Relaxed surfaces of SnZnLi3CuSiHgS8 (P1)

Miller indices refer to the conventional cell with roughly a = 7.8 Å, b = 6.7 Å, c = 6.3 Å, alpha = 90.0°, beta = 90.0°, gamma = 90.0°. A slab's termination, or an adsorbate's site, needn't be the most stable one. Unless it was free, the lattice is the bulk crystal's, which may come from another functional.

A (010) slab (2 Cu, 2 Hg, 6 Li, 16 S, 2 Si, 2 Sn and 2 Zn atoms), relaxed in r2SCAN with the first 16 atoms held:
32
Lattice="6.321 0 0 0.0112 7.6865 0 0 0 25.6291" pbc="T T F"
S 4.016 3.853 10.235
Zn 0.055 3.854 10.379
Sn 6.276 7.652 10.529
S 3.891 7.676 10.747
S 0.756 1.974 11.598
Li 3.161 2.07 11.616
Li 3.156 5.613 11.651
S 0.732 5.681 11.719
Li 0.026 2.058 13.91
S 3.911 2.179 13.93
S 4.012 5.545 13.931
Cu 6.327 5.639 13.917
S 1.077 3.928 15.042
Si 3.239 3.876 15.026
S 0.564 7.621 14.959
Hg 3.108 0.009 15.081
S 3.839 2.198 7.051
S 3.986 5.552 7.12
Li 6.207 2.055 7.29
Cu 6.111 5.606 7.77
Si 3.271 3.873 8.227
S 0.606 7.642 8.199
Hg 3.208 0.048 8.266
S 1.082 3.862 8.264
S 4.037 3.855 17
Zn 0.117 3.866 17.188
Sn 6.325 7.674 17.325
S 3.916 7.685 17.516
Li 3.016 2.042 18.125
Li 3.008 5.652 18.147
S 0.689 1.99 18.463
S 0.682 5.701 18.517

A (1-10) slab (3 Cu, 3 Hg, 9 Li, 24 S, 3 Si, 3 Sn and 3 Zn atoms), relaxed in r2SCAN with the first 18 atoms held:
48
Lattice="6.321 0 0 0.0068 10.238 0 0 0 28.6838" pbc="T T F"
Zn 0.066 7.996 11.379
S 0.564 2.028 12.223
Hg 3.12 2.003 12.364
Li 0.037 4.315 12.839
S 3.922 4.392 12.934
Li 3.167 8.475 13.496
S 0.743 8.48 13.592
Sn 6.281 0.508 14.002
S 3.895 0.382 14.181
Si 3.25 4.94 14.879
S 1.088 4.968 14.925
S 4.023 6.916 15.161
Cu 0.017 6.996 15.212
S 0.772 1.308 16.132
Li 3.176 1.369 16.209
S 4.032 3.619 16.352
Zn 0.071 3.525 16.461
S 0.576 7.794 17.305
S 0.52 6.393 7.066
Hg 2.85 6.78 7.806
S 3.864 9.035 7.801
Li 6.222 8.533 7.951
S 0.625 2.658 8.385
Li 2.961 2.645 8.538
Sn 6.281 4.873 8.869
S 3.856 4.807 8.961
S 1.08 9.462 9.841
Si 3.249 9.47 9.801
S 4.037 1.18 10.109
Cu 0.064 1.304 10.109
S 0.732 5.777 10.998
Li 3.156 5.769 11.08
S 4.016 8.076 11.219
Hg 3.141 7.787 17.441
Li 0.055 10.099 17.917
S 3.92 10.15 18.041
Li 3.219 3.945 18.627
S 0.793 4.011 18.642
Sn 6.283 6.248 19.074
S 3.895 6.133 19.256
Cu 6.1 2.373 19.769
Si 3.286 0.536 20.001
S 1.073 0.573 20.097
S 3.964 2.477 20.344
Zn 6.189 9.111 20.986
Li 3.06 7.327 21.096
S 0.696 7.019 21.243
S 4.01 9.454 21.52

A (110) slab (3 Cu, 3 Hg, 9 Li, 24 S, 3 Si, 3 Sn and 3 Zn atoms), relaxed in r2SCAN with the first 16 atoms held:
48
Lattice="6.321 0 0 0.0156 10.2473 0 0 0 28.5645" pbc="T T F"
S 0.564 9.408 12.218
Hg 3.12 9.544 12.261
Cu 6.327 7.231 12.745
S 4.012 7.17 12.818
S 0.756 2.947 13.425
Li 3.161 3.032 13.375
Sn 6.265 0.734 13.95
S 3.879 0.896 14.098
Si 3.239 6.64 14.742
S 1.077 6.69 14.72
S 3.911 4.642 15.041
Li 0.026 4.538 15.105
S 0.72 0.04 16.146
Li 3.16 10.192 16.14
S 4.021 7.935 16.239
Zn 0.06 8.031 16.347
S 0.507 5.048 7.036
Hg 2.876 4.81 7.687
S 4.048 2.619 7.758
Cu 6.171 3.233 8.152
S 0.673 8.786 8.186
Li 2.998 8.894 8.368
Sn 6.298 6.645 8.817
S 3.877 6.753 8.91
Si 3.268 2.139 9.699
S 1.092 2.163 9.678
S 3.935 0.151 9.995
Li 0.079 10.221 9.971
S 0.712 5.828 11.019
Li 3.149 5.797 11.014
S 4.008 3.495 11.162
Zn 0.058 3.579 11.276
S 0.557 3.596 17.274
Hg 3.128 3.709 17.32
S 4.005 1.361 17.926
Cu 6.315 1.433 17.9
S 0.785 7.42 18.482
Li 3.204 7.548 18.504
Sn 6.274 5.222 18.959
S 3.888 5.354 19.142
S 1.086 0.753 19.828
Si 3.292 0.727 19.868
Li 6.19 8.975 20.045
S 3.857 9.021 20.255
Zn 6.159 2.4 20.759
Li 3.033 4.137 20.958
S 0.674 4.476 21.131
S 4.014 2.033 21.396

A (2-30) slab (6 Cu, 6 Hg, 18 Li, 48 S, 6 Si, 6 Sn and 6 Zn atoms), relaxed in r2SCAN with the first 61 atoms held:
96
Lattice="6.321 0 0 0.0249 26.7299 0 0 0 28.0529" pbc="T T F"
S 4.012 2.475 11.042
Zn 0.066 9.444 11.017
S 0.571 13.796 11.033
Si 3.239 0.482 11.141
Cu 0.006 2.564 11.077
S 0.767 7.206 11.115
Li 3.174 20.368 11.058
Sn 6.294 22.694 11.123
S 1.077 0.518 11.181
Li 3.172 7.28 11.179
Hg 3.127 13.798 11.177
Li 0.044 16.158 11.204
S 0.75 20.391 11.151
S 3.929 16.252 11.282
S 3.909 22.604 11.323
S 4.046 26.195 12.838
S 0.564 3.745 12.98
Li 3.167 10.316 13.005
Cu 0.024 19.242 13.024
S 4.03 19.154 12.989
Zn 0.084 26.123 12.963
Hg 3.12 3.747 13.123
S 0.743 10.34 13.097
Sn 6.287 12.643 13.07
S 1.095 17.197 13.128
Si 3.257 17.161 13.088
S 0.786 23.884 13.061
Li 3.19 23.958 13.126
Li 0.037 6.107 13.151
S 3.922 6.201 13.229
S 3.902 12.553 13.27
S 4.039 16.144 14.785
S 4.023 9.102 14.936
Zn 0.078 16.072 14.91
S 0.583 20.424 14.927
S 0.736 0.289 15.044
Li 3.16 0.265 14.951
Sn 6.281 2.592 15.016
Si 3.25 7.109 15.034
Cu 0.017 9.191 14.971
S 0.779 13.833 15.008
S 1.088 7.146 15.075
Li 3.183 13.907 15.073
Hg 3.138 20.426 15.07
Li 0.055 22.786 15.098
S 3.895 2.501 15.216
S 3.94 22.88 15.176
S 4.032 6.092 16.732
Zn 0.071 6.02 16.857
S 0.576 10.372 16.874
Li 3.178 16.944 16.898
S 4.041 25.781 16.882
Cu 0.035 25.87 16.917
S 0.772 3.782 16.955
Li 3.176 3.856 17.019
Hg 3.131 10.375 17.017
Li 0.049 12.735 17.044
S 0.754 16.968 16.991
Sn 6.299 19.27 16.963
S 1.106 23.825 17.021
Si 3.268 23.788 16.981
S 0.547 6.996 7.122
S 3.867 9.761 7.295
Li 6.206 9.25 7.511
Hg 2.869 7.553 7.782
S 3.979 12.622 9.042
S 0.536 23.769 9.029
S 0.629 3.623 9.148
Sn 6.301 5.888 9.205
S 1.084 10.524 9.162
Si 3.275 10.629 9.152
Li 2.962 3.669 9.265
S 3.876 5.869 9.326
S 3.881 26.412 9.262
Li 6.256 26.047 9.461
Cu 6.1 12.266 9.614
Hg 2.87 24.197 9.719
S 4.02 9.539 10.836
S 3.909 12.81 17.154
S 3.905 19.181 17.17
Zn 6.193 22.396 18.302
Cu 6.069 15.56 18.395
Li 2.987 7.087 18.606
S 4.015 22.829 18.742
Li 3.062 20.667 18.77
Sn 6.298 9.153 18.895
Si 3.271 13.825 18.943
S 3.925 15.798 18.879
S 0.666 6.87 18.957
S 1.055 13.859 19.035
S 0.699 20.404 18.979
S 3.898 9.144 19.146
Zn 6.161 12.359 20.225
Li 3.024 10.701 20.665
S 3.995 12.843 20.701
S 0.68 10.357 20.872
